Relaxed structures: Fm-3m ScB12(100) on Cmc21 K2Se3(010)

2 cells of ScB12(100) on 1 of K2Se3(010), with [010] along [001]; the film is strained by +3.1% and +2.4% in the plane and −1.5% along its normal. The learned potential PET-MAD placed the film on the substrate, for up to three pairs of terminations. DFT then relaxed up to 6 Å on each side of the interface, with the rest of the substrate held and the rest of the film rigid, and the same atoms of each slab alone.

The interface (72 B, 20 K, 6 Sc and 30 Se atoms), relaxed in r2SCAN+rVV10:
128
Lattice="7.5783 0 0 0 7.6256 0 0 0 50.4" pbc="T T F"
Se 5.345 3.825 7.175
Se 6.534 1.881 7.816
Se 6.546 5.753 7.839
K 1.597 3.813 8.231
K 4.036 0 8.62
K 0.028 0.011 10.391
K 5.506 3.814 10.422
Se 2.672 1.937 10.96
Se 2.664 5.692 10.952
Se 1.284 3.814 11.506
Se 5.038 0 12.388
Se 6.445 1.866 12.92
Se 6.445 5.759 12.92
K 1.68 0 13.54
K 3.807 3.813 13.708
K 0.018 3.813 15.428
K 5.469 0 15.595
Se 2.656 1.866 16.216
Se 2.656 5.759 16.216
Se 1.249 0 16.747
Se 5.038 3.813 17.569
Se 6.445 1.946 18.1
Se 6.445 5.679 18.1
K 1.68 3.813 18.721
K 3.807 0 18.888
K 0.018 0 20.608
K 5.469 3.813 20.776
Se 2.656 1.946 21.396
Se 2.656 5.679 21.396
Se 1.249 3.813 21.927
Se 5.038 0 22.749
Se 6.445 1.866 23.28
Se 6.445 5.759 23.28
K 1.68 0 23.901
K 3.807 3.813 24.069
K 0.018 3.813 25.788
K 5.469 0 25.956
Se 2.656 1.866 26.576
Se 2.656 5.759 26.576
Se 1.216 7.62 27.157
Se 5.009 3.779 27.834
Se 6.444 5.686 28.385
Se 6.478 1.93 28.477
K 3.921 0.054 29.11
K 1.664 3.784 29.061
K 0.417 7.421 30.7
K 5.238 3.953 30.956
Se 3.117 1.861 31.994
Se 0.474 4.125 32.075
Se 3.227 6.242 32.117
B 4.444 1.553 33.584
B 0.353 5.538 33.643
B 4.608 6.726 33.628
B 1.84 1.682 33.66
B 0.628 2.846 33.707
B 1.747 6.58 33.67
Sc 2.874 4.057 33.821
B 5.988 5.744 33.851
Sc 6.964 0.462 33.994
B 5.517 2.761 33.953
B 5.505 4.24 34.717
B 1.855 0.313 34.771
B 4.402 0.316 34.828
B 3.147 1.633 34.906
B 6.917 2.853 34.872
B 3.13 6.611 34.859
B 0.647 4.12 34.972
B 6.958 5.278 35.107
B 4.381 4.152 36.037
B 3.141 5.416 36.037
B 0.659 0.32 36.055
B 5.663 0.323 36.052
B 6.936 1.592 36.059
B 1.906 4.128 36.11
B 3.148 2.791 36.164
B 6.925 6.595 36.216
Sc 3.126 0.318 37.176
B 5.728 1.601 37.34
B 0.59 1.653 37.325
B 1.803 2.881 37.34
B 4.544 2.862 37.278
B 4.35 5.491 37.324
B 0.76 6.667 37.31
B 5.547 6.741 37.329
Sc 7.06 4.085 37.36
B 1.963 5.437 37.365
B 3.187 2.794 38.438
B 6.976 6.606 38.438
B 0.698 0.323 38.493
B 4.487 4.135 38.493
B 5.728 0.315 38.619
B 1.939 4.128 38.619
B 6.977 1.556 38.667
B 3.188 5.369 38.667
B 1.955 0.313 39.697
B 3.187 1.589 39.68
B 5.744 4.126 39.697
B 6.976 5.402 39.68
B 4.481 0.317 39.829
B 6.975 2.807 39.82
B 0.692 4.13 39.829
B 3.186 6.62 39.82
Sc 7.038 0.285 40.757
Sc 3.249 4.098 40.757
B 1.978 1.619 40.994
B 4.356 1.704 40.994
B 0.698 2.786 41.004
B 5.631 2.884 40.997
B 5.767 5.432 40.994
B 0.566 5.517 40.994
B 4.487 6.599 41.004
B 1.842 6.697 40.997
B 4.68 0.339 42.087
B 0.891 4.152 42.087
B 1.725 0.332 42.219
B 5.514 4.144 42.219
B 3.194 1.259 42.43
B 6.986 3.183 42.385
B 6.984 5.071 42.43
B 3.196 6.995 42.385
B 0.24 0.315 43.143
B 6.156 0.314 43.065
B 6.998 1.747 43.141
B 2.367 4.127 43.065
B 4.029 4.128 43.143
B 3.209 5.56 43.141
B 3.198 2.698 43.205
B 6.988 6.511 43.205

The slab of Cmc21 K2Se3(010) alone (20 K and 30 Se atoms), relaxed in r2SCAN+rVV10:
50
Lattice="7.5783 0 0 0 7.6256 0 0 0 38.4" pbc="T T F"
Se 5.345 3.825 6.632
Se 6.534 1.881 7.272
Se 6.546 5.753 7.296
K 1.597 3.813 7.688
K 4.036 0 8.077
K 0.028 0.011 9.848
K 5.506 3.814 9.879
Se 2.672 1.937 10.417
Se 2.664 5.692 10.409
Se 1.284 3.814 10.963
Se 5.038 0 11.845
Se 6.445 1.866 12.376
Se 6.445 5.759 12.376
K 1.68 0 12.997
K 3.807 3.813 13.165
K 0.018 3.813 14.884
K 5.469 0 15.052
Se 2.656 1.866 15.672
Se 2.656 5.759 15.672
Se 1.249 0 16.204
Se 5.038 3.813 17.026
Se 6.445 1.946 17.557
Se 6.445 5.679 17.557
K 1.68 3.813 18.177
K 3.807 0 18.345
K 0.018 0 20.065
K 5.469 3.813 20.232
Se 2.656 1.946 20.853
Se 2.656 5.679 20.853
Se 1.249 3.813 21.384
Se 5.038 0 22.206
Se 6.445 1.866 22.737
Se 6.445 5.759 22.737
K 1.68 0 23.358
K 3.807 3.813 23.525
K 0.018 3.813 25.245
K 5.469 0 25.413
Se 2.656 1.866 26.033
Se 2.656 5.759 26.033
Se 1.246 0 26.551
Se 5.066 3.813 27.465
Se 6.462 1.941 27.98
Se 6.462 5.685 27.98
K 1.692 3.812 28.572
K 3.806 7.624 28.596
K 0.217 0.003 30.385
K 5.371 3.815 30.75
Se 2.75 1.868 31.05
Se 2.742 5.755 31.052
Se 1.621 3.808 31.828

The strained slab of Fm-3m ScB12(100) alone (72 B and 6 Sc atoms), relaxed in r2SCAN+rVV10:
78
Lattice="7.5783 0 0 0 7.6256 0 0 0 23.04" pbc="T T F"
B 2.287 1.711 6.794
B 4.063 1.728 6.797
B 0.274 5.541 6.797
B 6.077 5.523 6.794
Sc 6.973 0.254 7.036
B 0.939 2.711 7.01
B 5.409 2.735 7.017
Sc 3.184 4.067 7.036
B 1.621 6.548 7.016
B 4.729 6.523 7.011
B 6.969 2.632 7.731
B 3.179 6.444 7.731
B 1.885 0.328 7.94
B 4.487 0.332 7.897
B 0.697 4.144 7.897
B 5.674 4.141 7.94
B 3.178 1.482 8.267
B 6.967 5.295 8.267
B 6.98 1.508 9.072
B 3.191 5.321 9.072
B 0.706 0.293 9.226
B 5.695 0.293 9.166
B 1.906 4.106 9.166
B 4.495 4.106 9.226
B 3.176 2.721 9.449
B 6.965 6.533 9.449
B 5.809 1.612 10.419
B 0.533 1.696 10.412
B 4.61 2.837 10.428
B 1.745 2.925 10.447
B 2.02 5.425 10.419
B 4.322 5.509 10.412
B 0.821 6.65 10.428
B 5.534 6.738 10.447
Sc 3.172 0.262 10.481
Sc 6.961 4.074 10.481
B 3.192 2.8 11.528
B 6.981 6.613 11.528
B 0.703 0.329 11.583
B 4.492 4.142 11.583
B 5.734 0.322 11.709
B 1.944 4.134 11.709
B 6.982 1.563 11.757
B 3.193 5.376 11.757
B 1.96 0.32 12.787
B 3.192 1.596 12.769
B 5.749 4.132 12.787
B 6.981 5.409 12.769
B 4.486 0.324 12.919
B 6.98 2.814 12.91
B 0.697 4.136 12.919
B 3.191 6.626 12.91
Sc 7.043 0.291 13.847
Sc 3.254 4.104 13.847
B 1.983 1.626 14.084
B 4.361 1.71 14.084
B 0.703 2.793 14.094
B 5.636 2.89 14.087
B 5.772 5.439 14.084
B 0.572 5.523 14.084
B 4.492 6.606 14.094
B 1.847 6.703 14.087
B 4.686 0.346 15.177
B 0.896 4.159 15.177
B 1.73 0.338 15.309
B 5.519 4.151 15.309
B 3.2 1.265 15.52
B 6.991 3.189 15.475
B 6.989 5.078 15.52
B 3.202 7.002 15.475
B 0.245 0.322 16.233
B 6.161 0.321 16.155
B 7.004 1.754 16.23
B 2.372 4.133 16.155
B 4.034 4.135 16.233
B 3.214 5.566 16.23
B 3.204 2.705 16.295
B 6.993 6.518 16.295

The interface (72 B, 20 K, 6 Sc and 30 Se atoms), relaxed in r2SCAN+rVV10:
128
Lattice="7.5783 0 0 0 7.6256 0 0 0 50.4" pbc="T T F"
Se 5.345 3.825 7.18
Se 6.534 1.881 7.821
Se 6.546 5.753 7.845
K 1.597 3.813 8.237
K 4.036 0 8.626
K 0.028 0.011 10.396
K 5.506 3.814 10.427
Se 2.672 1.937 10.966
Se 2.664 5.692 10.957
Se 1.284 3.814 11.511
Se 5.038 0 12.394
Se 6.445 1.866 12.925
Se 6.445 5.759 12.925
K 1.68 0 13.546
K 3.807 3.813 13.713
K 0.018 3.813 15.433
K 5.469 0 15.6
Se 2.656 1.866 16.221
Se 2.656 5.759 16.221
Se 1.249 0 16.752
Se 5.038 3.813 17.574
Se 6.445 1.946 18.105
Se 6.445 5.679 18.105
K 1.68 3.813 18.726
K 3.807 0 18.894
K 0.018 0 20.613
K 5.469 3.813 20.781
Se 2.656 1.946 21.402
Se 2.656 5.679 21.402
Se 1.249 3.813 21.933
Se 5.038 0 22.755
Se 6.445 1.866 23.286
Se 6.445 5.759 23.286
K 1.68 0 23.907
K 3.807 3.813 24.074
K 0.018 3.813 25.794
K 5.469 0 25.961
Se 2.656 1.866 26.582
Se 2.656 5.759 26.582
Se 1.238 7.624 27.106
Se 5.126 3.829 28.047
Se 6.503 1.935 28.568
Se 6.51 5.717 28.561
K 1.743 3.696 29.036
K 3.832 0.015 29.148
K 5.455 3.899 31.343
K 7.294 0.092 31.535
Se 3.153 1.764 31.755
Se 1.112 4.429 32.018
Se 2.988 6.014 31.984
B 1.859 2.728 33.042
B 4.068 0.966 33.444
B 0.399 2.042 33.626
B 0.008 4.828 33.607
B 4.201 5.677 33.596
B 4.933 7.16 33.659
B 3.147 7.1 33.834
B 6.902 3.34 33.872
B 2.782 3.212 34.438
B 0.241 0.536 34.46
B 0.194 6.216 34.498
B 4.103 4.337 34.575
B 4.121 2.109 34.707
B 6.342 7.199 34.726
B 5.513 3.276 34.85
B 1.723 7.145 34.92
B 2.6 4.297 35.828
B 6.714 0.832 35.938
B 1.272 0.971 35.9
B 5.395 1.946 35.943
B 2.539 2.276 35.878
B 5.264 4.653 35.932
B 1.404 5.671 35.852
B 6.519 5.881 35.897
Sc 0.15 3.356 36.062
Sc 4.126 6.959 36.057
B 1.594 7.094 36.943
B 4.007 1.916 36.98
B 5.289 3.288 37.095
B 3.996 4.581 37.145
B 0.217 5.812 37.111
B 6.539 7.104 37.188
B 0.236 0.684 37.285
B 2.805 3.29 37.269
B 3.994 0.701 38.216
B 0.204 4.513 38.216
B 6.533 3.274 38.266
B 2.744 7.086 38.266
B 0.204 1.939 38.447
B 1.504 3.283 38.39
B 3.993 5.752 38.447
B 5.293 7.096 38.39
B 1.609 1.986 39.545
B 6.347 2.069 39.532
B 5.398 5.798 39.545
B 2.558 5.882 39.532
B 2.825 0.766 39.553
B 5.119 0.844 39.56
Sc 3.996 3.24 39.565
B 6.615 4.579 39.553
B 1.33 4.657 39.56
Sc 0.207 7.053 39.565
B 0.189 1.894 40.568
B 3.979 5.706 40.568
B 6.509 3.25 40.816
B 1.488 3.252 40.76
B 2.72 7.063 40.816
B 5.277 7.065 40.76
B 3.989 0.685 40.904
B 0.2 4.497 40.904
B 0.194 0.64 41.754
B 3.983 4.453 41.754
B 2.678 3.283 42.065
B 5.304 3.29 42.098
B 1.515 7.103 42.098
B 6.467 7.095 42.065
B 3.985 1.798 42.242
B 0.196 5.611 42.242
Sc 0.209 3.163 42.909
Sc 3.999 6.976 42.909
B 5.548 1.85 42.996
B 2.42 1.859 42.991
B 1.759 5.662 42.996
B 6.209 5.672 42.991
B 6.876 0.85 43.219
B 1.087 0.859 43.221
B 3.087 4.663 43.219
B 4.876 4.671 43.221

The strained slab of Fm-3m ScB12(100) alone (72 B and 6 Sc atoms), relaxed in r2SCAN+rVV10:
78
Lattice="7.5783 0 0 0 7.6256 0 0 0 23.04" pbc="T T F"
B 1.163 3.263 6.671
B 4.956 7.073 6.69
B 0.374 1.848 6.786
B 0.399 4.676 6.836
B 4.172 5.662 6.81
B 4.194 0.857 6.869
B 7.09 3.265 6.953
B 3.305 7.073 6.995
B 0.32 0.397 7.526
B 4.11 4.212 7.541
B 4.124 2.309 7.586
B 2.658 3.267 7.6
B 0.336 6.13 7.56
B 6.445 7.082 7.632
B 5.613 3.277 7.92
B 1.823 7.094 7.951
B 2.664 2.158 8.942
B 6.502 5.92 8.937
B 6.618 0.652 8.958
B 1.414 0.89 8.975
B 5.369 1.884 8.958
B 2.771 4.411 8.958
B 5.251 4.673 8.979
B 1.55 5.679 8.957
Sc 0.322 3.224 9.236
Sc 4.178 7.002 9.246
B 4.059 1.918 10.102
B 5.372 3.26 10.119
B 0.269 5.744 10.129
B 1.605 7.077 10.081
B 0.273 0.713 10.286
B 2.853 3.256 10.332
B 4.064 4.54 10.261
B 6.631 7.069 10.316
B 4.047 0.676 11.288
B 6.586 3.249 11.338
B 0.258 4.489 11.288
B 2.797 7.062 11.338
B 0.257 1.915 11.519
B 1.557 3.258 11.462
B 4.046 5.728 11.519
B 5.346 7.071 11.462
B 2.879 0.742 12.625
B 5.173 0.82 12.633
B 1.662 1.961 12.617
B 6.4 2.045 12.604
Sc 4.05 3.216 12.637
B 1.383 4.633 12.633
B 6.668 4.554 12.625
B 5.451 5.774 12.617
B 2.611 5.858 12.604
Sc 0.26 7.029 12.637
B 0.243 1.869 13.64
B 4.032 5.682 13.64
B 1.541 3.228 13.832
B 5.33 7.04 13.832
B 6.562 3.226 13.888
B 2.773 7.038 13.888
B 4.042 0.66 13.976
B 0.253 4.473 13.976
B 0.247 0.616 14.826
B 4.036 4.429 14.826
B 2.731 3.258 15.137
B 6.52 7.071 15.137
B 5.357 3.266 15.17
B 1.568 7.079 15.17
B 4.039 1.773 15.314
B 0.249 5.586 15.314
Sc 0.263 3.139 15.981
Sc 4.052 6.952 15.981
B 2.473 1.835 16.064
B 5.601 1.825 16.068
B 1.812 5.638 16.068
B 6.263 5.647 16.064
B 1.14 0.834 16.293
B 6.929 0.825 16.291
B 3.14 4.638 16.291
B 4.929 4.647 16.293

The interface (72 B, 20 K, 6 Sc and 30 Se atoms), relaxed in r2SCAN+rVV10:
128
Lattice="7.5783 0 0 0 7.6256 0 0 0 50.4" pbc="T T F"
K 0.161 3.813 7.159
K 5.299 7.622 7.213
Se 2.682 1.891 7.71
Se 2.674 5.745 7.722
Se 1.299 0.01 8.22
Se 5.039 3.814 9.102
Se 6.448 1.935 9.613
Se 6.443 5.692 9.62
K 1.735 3.814 10.302
K 3.77 0.004 10.457
K 0.018 0 12.16
K 5.469 3.813 12.327
Se 2.656 1.946 12.948
Se 2.656 5.679 12.948
Se 1.249 3.813 13.479
Se 5.038 0 14.301
Se 6.445 1.866 14.832
Se 6.445 5.759 14.832
K 1.68 0 15.453
K 3.807 3.813 15.62
K 0.018 3.813 17.34
K 5.469 0 17.508
Se 2.656 1.866 18.128
Se 2.656 5.759 18.128
Se 1.249 0 18.659
Se 5.038 3.813 19.481
Se 6.445 1.946 20.012
Se 6.445 5.679 20.012
K 1.68 3.813 20.633
K 3.807 0 20.801
K 0.018 0 22.52
K 5.469 3.813 22.688
Se 2.656 1.946 23.309
Se 2.656 5.679 23.309
Se 1.249 3.813 23.84
Se 5.038 0 24.662
Se 6.445 1.866 25.193
Se 6.445 5.759 25.193
K 1.68 0 25.813
K 3.807 3.813 25.981
K 0.182 3.881 27.376
K 5.551 0.263 28.076
Se 2.859 5.716 28.38
Se 2.472 1.878 28.46
Se 1.415 7.474 29.133
Se 5.8 3.278 29.876
K 1.178 4.392 30.871
Se 7.022 1.633 31.103
K 3.705 1.212 31.301
Se 5.799 5.779 32.138
B 2.665 3.276 33.728
B 5.793 4.389 33.686
B 6.387 7.073 33.691
Sc 7.292 1.877 33.799
B 4.435 3.303 33.784
B 0.687 7.171 33.819
Sc 3.596 5.634 33.93
B 1.991 0.528 34.002
B 5.107 0.51 34.045
B 1.318 4.261 33.984
B 3.55 0.399 34.693
B 7.305 4.236 34.651
B 1.1 5.709 34.808
B 2.24 1.931 34.904
B 4.835 1.937 34.858
B 6.041 5.617 34.989
B 3.526 3.064 35.227
B 7.304 6.799 35.169
B 7.316 3.093 35.973
B 3.537 6.888 36.012
B 1.023 1.865 36.149
B 6.07 1.855 36.079
B 2.267 5.681 36.103
B 4.831 5.654 36.198
B 7.314 0.449 36.353
B 3.525 4.292 36.402
B 1.156 0.597 37.345
B 0.844 3.278 37.342
B 4.652 7.087 37.345
B 5.88 0.687 37.364
Sc 3.527 1.857 37.446
B 6.156 3.171 37.355
B 4.941 4.383 37.389
B 2.077 4.5 37.374
Sc 7.247 5.631 37.396
B 2.368 7.006 37.358
B 7.313 0.56 38.462
B 1.035 1.902 38.517
B 3.524 4.373 38.462
B 4.824 5.715 38.517
B 6.065 1.895 38.642
B 2.276 5.707 38.642
B 7.314 3.136 38.69
B 3.525 6.949 38.69
B 2.291 1.893 39.721
B 3.524 3.169 39.703
B 6.081 5.705 39.721
B 7.313 6.981 39.703
B 3.522 0.574 39.844
B 7.311 4.387 39.844
B 4.818 1.896 39.853
B 1.029 5.709 39.853
Sc 7.375 1.864 40.781
Sc 3.585 5.677 40.781
B 4.824 0.553 41.027
B 2.179 0.651 41.02
B 2.315 3.199 41.018
B 4.692 3.283 41.018
B 1.034 4.366 41.027
B 5.968 4.463 41.02
B 6.104 7.012 41.018
B 0.903 7.096 41.018
B 5.017 1.919 42.111
B 1.228 5.732 42.111
B 2.062 1.911 42.243
B 5.851 5.724 42.243
B 3.533 0.949 42.409
B 7.322 4.762 42.409
B 3.531 2.838 42.453
B 7.32 6.651 42.453
B 6.493 1.894 43.088
B 2.704 5.706 43.088
B 7.324 0.465 43.229
B 0.576 1.895 43.166
B 7.335 3.327 43.164
B 3.535 4.278 43.229
B 4.365 5.708 43.166
B 3.546 7.139 43.164

The slab of Cmc21 K2Se3(010) alone (20 K and 30 Se atoms), relaxed in r2SCAN+rVV10:
50
Lattice="7.5783 0 0 0 7.6256 0 0 0 38.4" pbc="T T F"
K 0.161 3.813 7.292
K 5.299 7.622 7.346
Se 2.682 1.891 7.843
Se 2.674 5.745 7.855
Se 1.299 0.01 8.352
Se 5.039 3.814 9.234
Se 6.448 1.935 9.745
Se 6.443 5.692 9.752
K 1.735 3.814 10.434
K 3.77 0.004 10.59
K 0.018 0 12.292
K 5.469 3.813 12.46
Se 2.656 1.946 13.08
Se 2.656 5.679 13.08
Se 1.249 3.813 13.612
Se 5.038 0 14.433
Se 6.445 1.866 14.964
Se 6.445 5.759 14.964
K 1.68 0 15.585
K 3.807 3.813 15.753
K 0.018 3.813 17.472
K 5.469 0 17.64
Se 2.656 1.866 18.261
Se 2.656 5.759 18.261
Se 1.249 0 18.792
Se 5.038 3.813 19.614
Se 6.445 1.946 20.145
Se 6.445 5.679 20.145
K 1.68 3.813 20.766
K 3.807 0 20.933
K 0.018 0 22.653
K 5.469 3.813 22.82
Se 2.656 1.946 23.441
Se 2.656 5.679 23.441
Se 1.249 3.813 23.972
Se 5.038 0 24.794
Se 6.445 1.866 25.325
Se 6.445 5.759 25.325
K 1.68 0 25.946
K 3.807 3.813 26.113
K 7.543 3.815 27.847
K 5.524 7.624 27.987
Se 2.657 1.867 28.638
Se 2.659 5.755 28.64
Se 1.226 7.623 29.144
Se 5.07 3.81 30.08
Se 6.473 1.928 30.552
Se 6.473 5.691 30.554
K 1.522 3.808 31.045
K 3.933 7.623 31.089
